Relaxed structures from a DFT study of CH3CH2OH adsorbed on W(110)

They can include metastable forms and reference structures, such as a clean host or a free molecule. Learned potentials proposed many of the starting structures, and made any amorphous part.

A slab (C2H6OW64), relaxed in rev-vdW-DF2 with the first 32 atoms held:
73
Lattice="10.9878 0 0 -3.6626 10.3594 0 0 0 25" pbc="T T F"
W 0 0 6
W 2.747 0 6
W 5.494 0 6
W 8.241 0 6
W -0.916 2.59 6
W 1.831 2.59 6
W 4.578 2.59 6
W 7.325 2.59 6
W -1.831 5.18 6
W 0.916 5.18 6
W 3.663 5.18 6
W 6.41 5.18 6
W -2.747 7.769 6
W 0 7.769 6
W 2.747 7.769 6
W 5.494 7.769 6
W 0.916 1.295 8.243
W 3.663 1.295 8.243
W 6.41 1.295 8.243
W 9.156 1.295 8.243
W 0 3.885 8.243
W 2.747 3.885 8.243
W 5.494 3.885 8.243
W 8.241 3.885 8.243
W -0.916 6.475 8.243
W 1.831 6.475 8.243
W 4.578 6.475 8.243
W 7.325 6.475 8.243
W -1.831 9.064 8.243
W 0.916 9.064 8.243
W 3.663 9.064 8.243
W 6.41 9.064 8.243
W 0 0.003 10.485
W 2.746 -0.001 10.489
W 5.494 -0.001 10.491
W 8.24 -0.001 10.486
W -0.916 2.591 10.486
W 1.831 2.589 10.49
W 4.578 2.589 10.488
W 7.325 2.589 10.489
W 0.915 5.178 10.485
W 3.661 5.177 10.487
W 6.412 5.182 10.492
W 9.144 5.188 10.495
W -2.747 7.77 10.486
W 0.002 7.77 10.487
W 2.748 7.77 10.485
W 5.506 7.761 10.492
W 8.233 3.866 12.646
W -0.905 6.485 12.64
W 4.558 6.459 12.638
W -1.822 9.079 12.648
W 6.415 9.078 12.637
W 0.915 1.3 12.659
W 3.664 1.297 12.664
W 6.409 1.289 12.662
W 9.155 1.294 12.657
W -0.004 3.887 12.657
W 2.742 3.883 12.662
W 5.479 3.868 12.654
W 1.831 6.474 12.656
W 0.922 9.066 12.659
W 3.667 9.06 12.659
W 7.332 6.478 12.758
O 7.201 6.359 14.997
H 6.434 5.756 15.101
H -1.88 8.185 15.501
H 6.582 8.303 15.466
C 7.121 7.471 15.957
C -2.474 7.868 16.374
H 6.522 7.115 16.808
H -1.951 7.034 16.863
H -2.527 8.716 17.073

A slab (C2H6OW64), relaxed in rev-vdW-DF2 with the first 32 atoms held:
73
Lattice="10.9878 0 0 -3.6626 10.3594 0 0 0 25" pbc="T T F"
W 0 0 6
W 2.747 0 6
W 5.494 0 6
W 8.241 0 6
W -0.916 2.59 6
W 1.831 2.59 6
W 4.578 2.59 6
W 7.325 2.59 6
W -1.831 5.18 6
W 0.916 5.18 6
W 3.663 5.18 6
W 6.41 5.18 6
W -2.747 7.769 6
W 0 7.769 6
W 2.747 7.769 6
W 5.494 7.769 6
W 0.916 1.295 8.243
W 3.663 1.295 8.243
W 6.41 1.295 8.243
W 9.156 1.295 8.243
W 0 3.885 8.243
W 2.747 3.885 8.243
W 5.494 3.885 8.243
W 8.241 3.885 8.243
W -0.916 6.475 8.243
W 1.831 6.475 8.243
W 4.578 6.475 8.243
W 7.325 6.475 8.243
W -1.831 9.064 8.243
W 0.916 9.064 8.243
W 3.663 9.064 8.243
W 6.41 9.064 8.243
W 0 -0.001 10.49
W 2.746 -0.001 10.485
W 5.494 0.002 10.486
W 8.24 -0.001 10.489
W -0.916 2.59 10.488
W 1.831 2.588 10.488
W 4.579 2.591 10.485
W 7.325 2.59 10.49
W 0.917 5.182 10.492
W 3.649 5.189 10.493
W 6.409 5.178 10.485
W 9.156 5.178 10.489
W -2.745 7.77 10.486
W 0.012 7.76 10.494
W 2.746 7.77 10.487
W 5.496 7.771 10.487
W 2.738 3.863 12.64
W -0.933 6.463 12.642
W 4.59 6.484 12.638
W 0.924 9.081 12.638
W 3.673 9.082 12.649
W 0.916 1.289 12.662
W 3.662 1.295 12.657
W 6.409 1.301 12.661
W 9.157 1.296 12.665
W -0.012 3.865 12.653
W 5.488 3.887 12.656
W 8.236 3.881 12.662
W 7.325 6.473 12.656
W -1.826 9.062 12.657
W 6.414 9.066 12.66
W 1.833 6.479 12.762
O 1.714 6.406 14.975
H 1.483 5.498 15.26
H 4.41 6.453 15.549
H 2.563 8.145 15.592
C 2.414 7.146 16.026
C 3.719 6.49 16.408
H 3.568 5.463 16.774
H 1.719 7.228 16.876
H 4.203 7.073 17.206

A slab (C2H6OW64), relaxed in rev-vdW-DF2 with the first 32 atoms held:
73
Lattice="10.9878 0 0 -3.6626 10.3594 0 0 0 25" pbc="T T F"
W 0 0 6
W 2.747 0 6
W 5.494 0 6
W 8.241 0 6
W -0.916 2.59 6
W 1.831 2.59 6
W 4.578 2.59 6
W 7.325 2.59 6
W -1.831 5.18 6
W 0.916 5.18 6
W 3.663 5.18 6
W 6.41 5.18 6
W -2.747 7.769 6
W 0 7.769 6
W 2.747 7.769 6
W 5.494 7.769 6
W 0.916 1.295 8.243
W 3.663 1.295 8.243
W 6.41 1.295 8.243
W 9.156 1.295 8.243
W 0 3.885 8.243
W 2.747 3.885 8.243
W 5.494 3.885 8.243
W 8.241 3.885 8.243
W -0.916 6.475 8.243
W 1.831 6.475 8.243
W 4.578 6.475 8.243
W 7.325 6.475 8.243
W -1.831 9.064 8.243
W 0.916 9.064 8.243
W 3.663 9.064 8.243
W 6.41 9.064 8.243
W 0.001 0 10.487
W 2.749 0.001 10.488
W 5.495 0.001 10.486
W -0.915 2.593 10.485
W 1.831 2.589 10.489
W 4.579 2.589 10.491
W 7.324 2.589 10.486
W -1.832 5.181 10.486
W 0.915 5.179 10.49
W 3.663 5.18 10.488
W 6.409 5.178 10.489
W -0.001 7.768 10.485
W 2.745 7.767 10.487
W 5.495 7.771 10.492
W 8.228 7.778 10.494
W 4.591 10.351 10.493
W 0.926 1.31 12.649
W 9.161 1.31 12.637
W 7.319 6.456 12.645
W 3.643 9.049 12.639
W -1.821 9.077 12.642
W 3.668 1.296 12.661
W 6.414 1.29 12.66
W 0 3.889 12.659
W 2.748 3.886 12.665
W 5.493 3.88 12.661
W 8.24 3.884 12.656
W -0.92 6.479 12.657
W 1.826 6.473 12.662
W 4.564 6.458 12.654
W 0.915 9.064 12.657
W 6.416 9.066 12.758
O 6.319 8.955 14.983
H 5.528 8.395 15.149
H 9.24 0.442 15.629
H 0.014 0.178 15.758
C 6.357 10.076 15.924
C 6.173 9.578 17.338
H 5.187 9.107 17.471
H 6.953 8.852 17.606
H 9.895 0.067 18.035

A slab (C2H6OW64), relaxed in rev-vdW-DF2 with the first 32 atoms held:
73
Lattice="10.9878 0 0 -3.6626 10.3594 0 0 0 25" pbc="T T F"
W 0 0 6
W 2.747 0 6
W 5.494 0 6
W 8.241 0 6
W -0.916 2.59 6
W 1.831 2.59 6
W 4.578 2.59 6
W 7.325 2.59 6
W -1.831 5.18 6
W 0.916 5.18 6
W 3.663 5.18 6
W 6.41 5.18 6
W -2.747 7.769 6
W 0 7.769 6
W 2.747 7.769 6
W 5.494 7.769 6
W 0.916 1.295 8.243
W 3.663 1.295 8.243
W 6.41 1.295 8.243
W 9.156 1.295 8.243
W 0 3.885 8.243
W 2.747 3.885 8.243
W 5.494 3.885 8.243
W 8.241 3.885 8.243
W -0.916 6.475 8.243
W 1.831 6.475 8.243
W 4.578 6.475 8.243
W 7.325 6.475 8.243
W -1.831 9.064 8.243
W 0.916 9.064 8.243
W 3.663 9.064 8.243
W 6.41 9.064 8.243
W 2.746 -0.001 10.486
W 5.492 -0.001 10.487
W 8.24 0 10.487
W 10.975 0.009 10.493
W 1.833 2.592 10.487
W 4.579 2.591 10.485
W 7.338 2.582 10.494
W 10.07 2.588 10.492
W -1.831 5.181 10.489
W 0.916 5.18 10.488
W 3.663 5.18 10.49
W 6.41 5.178 10.486
W -2.746 7.771 10.486
W -0.001 7.77 10.491
W 2.747 7.77 10.489
W 5.493 7.766 10.485
W 0.935 1.31 12.639
W 6.399 1.282 12.641
W 8.247 3.904 12.644
W 3.652 9.05 12.649
W 6.405 9.05 12.637
W 3.663 1.295 12.657
W 0.014 3.901 12.654
W 2.752 3.886 12.662
W 5.498 3.881 12.657
W -0.915 6.48 12.661
W 1.83 6.473 12.665
W 4.578 6.47 12.659
W 7.326 6.476 12.656
W -1.836 9.069 12.66
W 0.91 9.063 12.661
W 9.15 1.293 12.758
O 9.232 1.413 14.982
H 10.028 1.959 15.16
H 6.272 9.929 15.677
H 4.508 10.205 15.729
C 9.149 0.302 15.931
C 9.272 0.816 17.347
H 10.253 1.285 17.518
H 8.485 1.548 17.571
H 5.516 10.335 18.05

A slab (C2H6OW64), relaxed in rev-vdW-DF2 with the first 32 atoms held:
73
Lattice="10.9878 0 0 -3.6626 10.3594 0 0 0 25" pbc="T T F"
W 0 0 6
W 2.747 0 6
W 5.494 0 6
W 8.241 0 6
W -0.916 2.59 6
W 1.831 2.59 6
W 4.578 2.59 6
W 7.325 2.59 6
W -1.831 5.18 6
W 0.916 5.18 6
W 3.663 5.18 6
W 6.41 5.18 6
W -2.747 7.769 6
W 0 7.769 6
W 2.747 7.769 6
W 5.494 7.769 6
W 0.916 1.295 8.243
W 3.663 1.295 8.243
W 6.41 1.295 8.243
W 9.156 1.295 8.243
W 0 3.885 8.243
W 2.747 3.885 8.243
W 5.494 3.885 8.243
W 8.241 3.885 8.243
W -0.916 6.475 8.243
W 1.831 6.475 8.243
W 4.578 6.475 8.243
W 7.325 6.475 8.243
W -1.831 9.064 8.243
W 0.916 9.064 8.243
W 3.663 9.064 8.243
W 6.41 9.064 8.243
W 5.495 0.002 10.492
W 8.228 0.009 10.493
W -0.914 2.591 10.487
W 1.833 2.59 10.486
W 4.591 2.58 10.494
W 7.324 2.59 10.487
W -1.832 5.179 10.489
W 0.915 5.179 10.49
W 3.662 5.179 10.485
W 6.41 5.182 10.487
W -2.747 7.769 10.49
W 0 7.769 10.488
W 2.746 7.768 10.488
W 5.494 7.77 10.485
W -0.917 10.358 10.489
W 7.324 10.358 10.485
W 3.645 1.283 12.642
W 9.168 1.305 12.638
W 5.502 3.902 12.639
W 8.251 3.902 12.649
W 3.653 9.043 12.64
W 0.915 1.294 12.656
W 0.005 3.886 12.66
W 2.753 3.882 12.657
W -0.915 6.475 12.665
W 1.832 6.469 12.662
W 4.578 6.475 12.657
W 7.325 6.48 12.661
W 0.904 9.045 12.653
W -1.836 9.061 12.662
W 6.403 9.066 12.656
W 6.412 1.299 12.762
O 6.292 1.223 14.974
H 6.069 0.313 15.259
H 8.988 1.31 15.545
H 7.115 2.973 15.595
C 6.981 1.971 16.026
C 8.298 1.335 16.405
H 8.164 0.305 16.769
H 6.287 2.04 16.878
H 8.774 1.924 17.204
